Relaxed structures: amorphous Ti45B32Ta23

A learned potential made each cell by melting and quenching, and DFT then relaxed it at 0 K.

A cell of the glass, with its volume free (B31Ta23Ti44), relaxed in r2SCAN:
98
Lattice="11.0232 0 0 0 11.0232 0 0 0 11.0232" pbc="T T T"
B 9.817 1.376 0.118
Ti 4.635 4.667 0.425
Ta 8.565 7.299 0.364
Ti 6.244 2.58 0.49
Ti 8.617 10.382 0.607
Ta 0.294 3.119 0.71
B 4.091 9.406 0.681
Ti 2.898 2.14 0.799
Ti 3.979 7.273 0.752
Ti 7.486 4.802 0.907
B 3.143 10.848 0.891
B 0.056 7.214 1.08
B 6.162 6.618 1.244
Ti 6.393 8.807 1.182
Ti 1.691 5.585 1.281
Ta 1.761 8.887 1.619
Ta 8.811 2.343 2.066
Ta 10.028 5.365 2.156
Ti 10.721 0.284 2.256
Ti 7.004 0.172 2.498
Ti 4.779 1.437 2.532
B 5.419 5.646 2.456
Ta 9.721 8.544 2.51
B 0.591 7.1 2.811
B 5.484 7.387 2.817
Ti 3.464 3.964 2.869
Ti 4.254 9.455 2.881
Ti 2.319 0.654 3.01
Ti 7.653 6.475 3.105
Ti 6.474 3.681 3.217
Ti 0.522 2.825 3.345
Ti 3.206 6.743 3.356
B 9.764 1.792 4.211
Ti 1.012 5.26 4.321
Ti 6.955 8.769 4.303
Ti 0.888 9.291 4.272
Ta 9.087 10.539 4.34
B 0.124 0.752 4.611
Ti 7.262 1.581 4.644
Ti 9.252 4.053 4.557
B 2.911 8.518 4.603
Ta 5.493 5.769 4.74
B 3.001 10.156 4.709
B 2.299 3.347 4.754
Ti 4.997 0.037 5.058
B 3.305 4.853 5.061
Ta 9.795 7.177 5.069
Ti 4.557 2.855 5.186
B 7.913 5.672 5.455
Ti 2.237 1.001 5.628
Ti 4.836 8.373 5.577
B 8.64 8.881 5.991
Ti 2.586 6.849 6.128
Ta 0.202 2.814 6.193
Ti 8.935 1.603 6.438
Ta 6.939 3.693 6.364
B 0.549 8.052 6.39
Ti 10.735 10.298 6.544
B 5.758 1.447 6.659
Ti 2.416 9.546 6.814
Ti 7.301 10.397 6.844
Ti 7.138 7.283 6.914
Ta 2.61 3.618 7.043
B 3.902 1.639 7.138
Ta 0.409 5.689 7.1
Ta 4.694 5.29 7.28
B 5.101 2.898 7.505
Ta 9.013 5.032 7.626
Ta 9.682 8.244 8.012
B 8.315 2.891 8.129
Ta 4.455 7.993 8.21
Ti 4.638 10.779 8.244
B 10.06 2.66 8.258
Ta 1.725 1.021 8.356
Ti 1.29 7.782 8.508
B 0.507 10.058 8.746
Ti 6.777 1.469 8.81
Ta 9.485 0.321 8.968
B 8.198 6.918 9.024
Ti 6.471 4.163 9.137
Ti 0.941 3.76 9.194
Ti 3.978 2.677 9.435
Ta 7.248 9.192 9.413
Ti 2.952 5.791 9.453
B 10.774 1.982 9.751
B 8.233 5.486 9.884
Ti 6.07 6.712 10.014
Ti 2.683 9.42 9.963
B 3.198 0.604 10.132
Ta 10.596 6.009 10.07
Ti 8.983 3.332 10.171
B 5.011 8.939 10.268
Ta 10.752 8.968 10.61
B 8.04 1.358 10.837
B 2.54 4.029 10.835
B 1.463 7.389 10.841
Ti 0.938 0.381 10.884
Ta 5.365 0.137 10.963

A cell of the glass, with its volume free (B33Ta23Ti46), relaxed in r2SCAN:
102
Lattice="11.1719 0 0 0 11.1719 0 0 0 11.1719" pbc="T T T"
Ta 10.167 9.088 0.09
B 5.873 9.811 0.08
Ti 4.676 5.511 0.247
B 8.49 0.792 0.309
Ta 6.216 1.077 0.289
Ti 7.581 5.651 0.446
Ti 3.881 2.993 0.514
Ti 1.825 9.646 0.533
Ti 0.92 4.013 0.592
Ta 1.636 1.359 0.845
B 8.463 7.72 0.775
Ti 10.354 6.336 1.112
B 10.613 2.543 1.225
B 6.003 3.634 1.203
Ti 6.145 7.728 1.337
B 4.154 1.046 1.538
Ta 8.274 2.62 1.475
Ti 2.098 6.165 1.46
Ti 7.807 10.07 1.504
B 0.672 7.995 1.623
Ta 10.355 0.227 1.657
B 2.979 11.021 1.929
B 4.034 6.945 2.007
Ti 5.067 10.275 2.189
B 2.272 3.415 2.256
Ti 10.169 4.403 2.68
Ti 4.409 4.656 2.934
Ta 7.236 4.802 2.898
Ti 2.636 8.656 2.905
Ti 5.863 2.146 3.046
Ti 8.343 7.388 2.981
Ti 10.303 9.002 3.155
Ti 3.133 1.778 3.439
Ti 0.169 2.209 3.395
B 3.104 6.493 3.527
Ti 1.35 10.941 3.515
Ti 8.325 0.751 3.747
Ti 0.621 6.836 3.704
Ti 5.03 7.815 3.845
Ta 1.957 4.471 4.257
Ta 6.981 9.58 4.559
B 0.874 8.992 4.699
B 5.984 3.901 4.804
Ti 8.368 3.371 4.913
Ti 4.178 10.753 4.932
Ti 9.602 6.029 4.966
Ta 6.991 6.266 5.125
B 10.138 1.784 5.347
B 8.716 8.275 5.313
Ta 10.441 10.708 5.273
Ti 4.369 5.699 5.544
Ti 2.442 7.538 5.549
Ta 6.44 1.538 5.694
Ta 4.031 2.973 5.808
Ta 1.539 1.608 5.946
Ta 10.904 3.847 5.923
B 0.614 6.089 6.01
B 8.708 1.172 6.078
Ti 10.752 8.116 6.445
Ti 5.17 8.53 6.408
Ti 1.818 9.982 6.56
B 5.864 10.721 6.647
B 8.599 4.893 6.721
Ta 8.147 10.248 6.955
Ta 2.194 4.75 7.066
B 5.764 6.534 7.142
Ta 6.392 4.318 7.181
Ti 8.027 7.268 7.427
B 1.3 6.825 7.517
Ti 3.97 0.627 7.64
Ti 10.565 1.045 7.581
B 10.812 9.988 7.684
B 2.646 2.434 7.84
Ta 8.649 2.821 7.935
Ta 10.524 5.514 7.971
Ti 3.625 7.217 8.084
Ti 6.392 1.295 8.401
B 8.195 5.108 8.631
Ti 4.043 3.947 8.848
B 9.718 9.037 8.82
Ti 0.795 3.228 8.936
Ti 5.569 9.789 8.874
Ta 1.577 0.332 9.007
Ta 0.977 8.565 9.039
B 3.103 9.633 9.032
B 10.595 10.562 9.329
Ta 6.196 6.445 9.363
B 3.072 1.981 9.509
Ta 1.904 5.965 9.719
Ti 8.32 10.889 9.659
B 4.756 1.993 9.807
Ti 9.5 6.863 9.823
Ti 6.474 3.654 10.063
Ti 7.556 8.568 10.104
B 8.054 1.97 10.213
B 11.126 5.106 10.15
Ti 10.317 1.547 10.344
Ti 9.368 4.031 10.492
Ti 3.875 0.043 10.642
Ti 4.015 8.18 10.784
B 0.335 10.926 10.816
B 0.831 7.607 11.129

A cell of the glass, with its volume free (B31Ta23Ti44), relaxed in r2SCAN:
98
Lattice="11.0611 0 0 0 11.0611 0 0 0 11.0611" pbc="T T T"
Ti 5.88 6.863 0.03
Ti 0.295 8.763 0.056
Ti 1.072 4.928 0.159
B 2.409 9.238 0.74
B 8.626 0.99 0.841
B 4.19 3.178 0.771
B 9.832 4.688 0.897
B 8.944 10.257 0.987
Ti 6.224 4.172 1.136
Ta 1.96 2.394 1.314
Ti 5.875 1.486 1.39
Ti 8.187 6.181 1.444
Ta 3.441 5.162 1.584
B 10.502 6.06 1.746
Ti 7.008 8.738 1.802
Ti 3.373 0.208 1.868
Ti 10.576 0.938 2.048
Ti 8.491 3.013 2.042
B 5.505 10.358 2.046
Ti 1.382 7.044 2.322
Ta 9.774 8.417 2.273
Ti 3.973 8.459 2.338
Ti 1.222 9.95 2.532
Ta 0.053 3.916 2.667
Ta 5.704 6.442 2.862
Ti 7.975 0.23 3
Ti 4.334 3.147 2.988
B 6.526 2.494 3.319
B 10.046 10.336 3.432
B 3.395 6.411 3.527
B 7.922 7.294 3.466
B 9.856 2.329 3.827
Ti 5.263 0.575 3.98
Ti 7.279 4.694 3.977
Ti 2.043 1.468 4.164
Ta 10.238 6.258 4.217
B 9.454 3.938 4.289
Ti 2.321 4.451 4.264
B 4.156 7.63 4.444
Ti 6.017 8.896 4.383
Ti 0.338 9.21 4.746
Ti 8.71 9.076 4.871
Ti 3.153 9.878 4.934
Ta 7.878 2.419 5.201
Ta 1.998 7.087 5.235
B 7.474 0.068 5.269
Ti 9.814 0.552 5.282
Ta 4.822 2.936 5.476
Ti 4.804 5.687 5.469
Ti 0.199 3.143 5.677
Ti 7.797 6.712 5.695
B 3.533 0.879 5.94
B 0.621 5.48 6.228
B 2.573 2.385 6.298
Ti 9.335 4.824 6.541
B 6.635 8.448 6.646
B 10.424 9.953 6.574
Ta 5.598 10.612 6.564
Ti 1.217 0.496 6.719
Ti 10.535 7.504 6.748
B 1.751 8.944 6.695
Ta 4.156 8.048 6.755
Ta 2.658 4.595 7.086
B 6.15 6.865 7.177
B 4.816 4.245 7.345
Ti 6.905 4.185 7.433
B 10.05 0.206 7.699
Ta 7.583 1.006 7.675
Ta 8.551 9.411 7.723
Ti 4.529 1.977 7.779
Ti 9.695 2.514 8.077
Ta 3.27 10.352 8.174
Ti 0.2 4.769 8.473
Ti 8.059 6.673 8.453
Ti 1.749 7.192 8.452
Ta 4.623 6.21 8.634
Ti 0.387 9.63 8.585
B 0.197 0.963 8.781
Ti 5.98 8.804 8.775
B 5.425 0.041 8.908
B 10.048 7.972 8.935
Ti 1.835 2.583 8.957
B 3.72 8.307 9.123
B 2.582 4.929 9.444
Ti 4.842 3.934 9.651
Ti 9.612 0.119 9.99
B 2.327 9.096 9.973
Ta 7.399 2.216 10.15
Ta 8.445 4.522 10.057
Ta 4.148 1.428 10.35
Ti 10.273 6.442 10.474
Ta 8.512 8.485 10.531
Ti 1.576 0.145 10.576
B 2.912 3.655 10.725
Ta 7.027 10.718 10.701
Ti 10.543 2.667 10.859
Ta 2.944 7.087 10.921
Ta 4.437 9.808 10.908

A cell of the glass, with its volume free (B33Ta23Ti46), relaxed in r2SCAN:
102
Lattice="11.1867 0 0 0 11.1867 0 0 0 11.1867" pbc="T T T"
Ti 6.721 6.741 0.048
Ti 9.768 9.35 0.018
B 8.062 4.928 0.357
Ti 4.874 8.953 0.516
Ti 2.911 11.049 0.644
Ta 8.496 2.174 0.687
Ti 9.936 6.484 0.775
B 8.368 11.085 0.782
B 0.613 7.899 0.857
B 1.041 9.637 0.927
Ti 10.923 0.407 1.043
Ti 11.156 3.302 1.218
Ti 6.342 3.737 1.273
Ti 1.688 5.603 1.34
Ta 4.553 6.073 1.329
Ta 6.25 0.803 1.566
B 9.072 4.329 1.59
Ta 7.2 9.282 1.711
B 1.497 1.636 1.815
B 8.835 7.895 2.049
Ti 3.743 2.334 2.089
B 0.304 6.991 2.36
Ta 2.434 8.28 2.481
Ta 10.655 9.13 2.604
Ta 7.786 6.024 2.697
Ti 4.469 10.499 3.047
Ti 8.46 0.114 3.106
B 9.892 7.024 3.107
Ti 10.657 4.887 3.225
Ti 1.691 11.05 3.157
Ti 10.62 1.671 3.411
Ta 3.201 5.198 3.411
Ta 5.23 7.703 3.396
Ta 8.304 3.192 3.54
Ta 1.602 2.956 3.796
Ta 5.733 4.622 3.848
B 6.543 10.231 4.007
Ti 6.035 1.613 4.204
Ti 8.174 8.576 4.211
B 3.966 3.062 4.316
B 1.097 9.19 4.319
Ti 1.051 6.834 4.488
B 3.295 7.091 4.637
B 6.822 6.78 4.855
B 8.867 1.356 4.987
Ta 10.385 10.463 5.014
B 0.932 1.005 5.131
Ti 3.196 9.209 5.249
B 5.311 10.907 5.174
Ti 3.328 1.096 5.309
B 1.475 10.527 5.304
Ta 9.6 6.438 5.406
Ti 10.434 3.654 5.756
Ti 7.456 4.851 5.88
Ti 5.665 8.851 5.904
Ta 7.701 10.738 6.037
Ti 2.531 4.325 6.098
B 1.344 2.293 6.21
Ti 4.803 6.25 6.17
B 9.402 8.732 6.212
Ta 5.171 3.325 6.341
B 2.493 7.189 6.273
Ti 7.747 2.401 6.715
Ta 0.58 8.642 6.667
Ti 10.155 1.143 7.006
Ta 7.557 7.581 7.023
Ti 1.479 0.167 7.266
Ti 0.571 5.936 7.341
B 9.86 7.566 7.56
Ti 5.094 11.177 7.587
B 4.042 4.567 7.921
Ti 9.142 5.307 7.96
Ta 3.256 2.316 8.073
Ti 2.92 9.3 8.086
B 7.052 9.709 8.061
Ta 0.482 3.196 8.197
Ti 9.522 9.792 8.234
B 5.856 2.025 8.256
B 9.352 2.903 8.299
B 2.365 4.462 8.404
Ti 3.094 6.569 8.478
Ti 5.91 5.724 8.583
Ti 7.758 0.784 8.714
B 5.177 3.479 8.739
Ti 5.27 8.422 8.843
B 1.369 1.24 9.069
B 2.934 0.393 9.388
Ti 7.276 3.533 9.51
Ti 11.183 7.678 9.523
Ti 8.187 7.953 9.574
Ti 0.872 10.319 9.783
Ti 10.299 1.28 9.86
B 4.112 10.327 9.875
Ti 1.121 5.249 10.113
Ta 4.889 1.532 10.346
Ta 9.83 4.197 10.271
Ti 3.976 4.372 10.318
B 4.525 6.819 10.306
Ti 6.727 10.36 10.358
B 3.008 6.217 10.762
Ti 2.607 8.359 10.795
Ta 1.967 2.29 10.854

A cell of the glass, with its volume free (B33Ta23Ti46), relaxed in r2SCAN:
102
Lattice="11.1546 0 0 0 11.1546 0 0 0 11.1546" pbc="T T T"
B 0.466 9.513 0.016
B 0.003 4.759 0.238
B 4.731 4.802 0.186
Ta 9.135 1.447 0.959
Ti 6.611 8.822 1.01
Ti 4.085 6.704 1.434
Ti 0.747 2.98 1.487
Ti 8.928 4.017 1.483
B 10.619 9.024 1.512
Ti 0.216 0.04 1.633
Ti 8.635 7.113 1.624
B 10.478 5.577 1.665
Ti 6.185 0.117 1.815
Ta 2.881 0.613 1.772
Ti 1.762 8.866 1.768
Ta 1.535 5.859 2.047
Ti 3.378 3.943 2.134
B 6.369 6.833 2.103
Ti 5.075 2.177 2.206
Ta 6.094 4.639 2.194
Ti 8.683 10.018 2.464
Ti 4.304 9.357 2.686
B 10.171 2.351 2.914
Ti 10.829 7.33 3.192
B 6.989 7.98 3.213
B 9.814 0.706 3.264
Ta 7.778 1.956 3.332
B 2.283 10.308 3.509
B 3.127 2.231 3.675
Ta 10.318 4.533 3.929
Ti 7.702 5.86 3.876
Ti 4.867 6.737 3.908
Ti 11.11 9.905 3.862
Ta 1.028 1.291 3.997
B 2.921 5.523 4.028
B 1.243 5.916 4.24
Ta 2.218 7.969 4.361
Ti 6.465 9.904 4.385
Ti 4.252 0.386 4.494
Ti 8.798 8.26 4.622
Ti 4.521 3.704 4.736
Ta 1.629 3.823 4.991
B 6.626 7.634 4.961
Ti 8.778 10.87 5.19
Ti 9.908 2.013 5.313
B 2.897 1.826 5.502
Ti 7.675 3.77 5.472
B 11.015 0.073 5.849
Ti 6.728 1.473 5.901
Ti 4.398 8.591 5.948
Ta 2.066 10.448 5.867
Ti 0.205 6.416 5.997
B 4.571 1.883 6.323
Ta 5.829 5.784 6.323
Ti 8.684 6.162 6.303
Ta 10.818 9.043 6.353
Ti 3.023 6.068 6.535
B 1.896 8.194 6.747
B 5.346 3.366 6.878
Ti 7.319 8.724 6.864
B 3.429 0.801 7.02
B 8.558 2.072 7.121
B 1.251 4.706 7.218
Ta 10.082 4.121 7.303
Ti 5.557 10.7 7.267
Ta 2.958 3.112 7.431
Ti 0.823 1.232 7.561
Ti 9.22 10.942 7.969
B 7.364 1.254 8.133
Ta 7.243 3.666 8.239
B 2.661 7.919 8.246
B 2.388 4.962 8.513
Ti 7.301 6.414 8.497
Ta 4.914 7.693 8.51
Ta 9.469 7.974 8.461
Ti 3.086 10.261 8.55
Ti 0.784 6.508 8.61
Ti 5.066 1.754 8.712
Ti 4.72 4.639 8.95
Ti 0.605 9.367 8.89
B 3.09 6.393 9.027
Ti 9.249 2.234 9.303
Ta 0.672 3.567 9.336
Ti 6.859 9.145 9.512
Ti 9.289 5.134 9.956
Ta 7.101 0.548 10.311
Ta 0.14 0.805 10.304
Ti 2.699 1.801 10.355
B 4.246 6.402 10.384
B 8.494 7.505 10.498
Ti 2.545 8.035 10.527
Ti 2.422 5.002 10.803
B 4.944 7.982 10.811
Ta 9.288 9.838 10.843
B 4.387 3.152 10.931
Ti 6.672 3.265 10.939
B 1.988 10.428 10.933
B 10.355 3.176 11.013
Ta 6.545 6.196 10.99
Ti 4.418 10.324 10.951
B 4.954 1.477 11.098
Ta 10.927 7.246 11.141
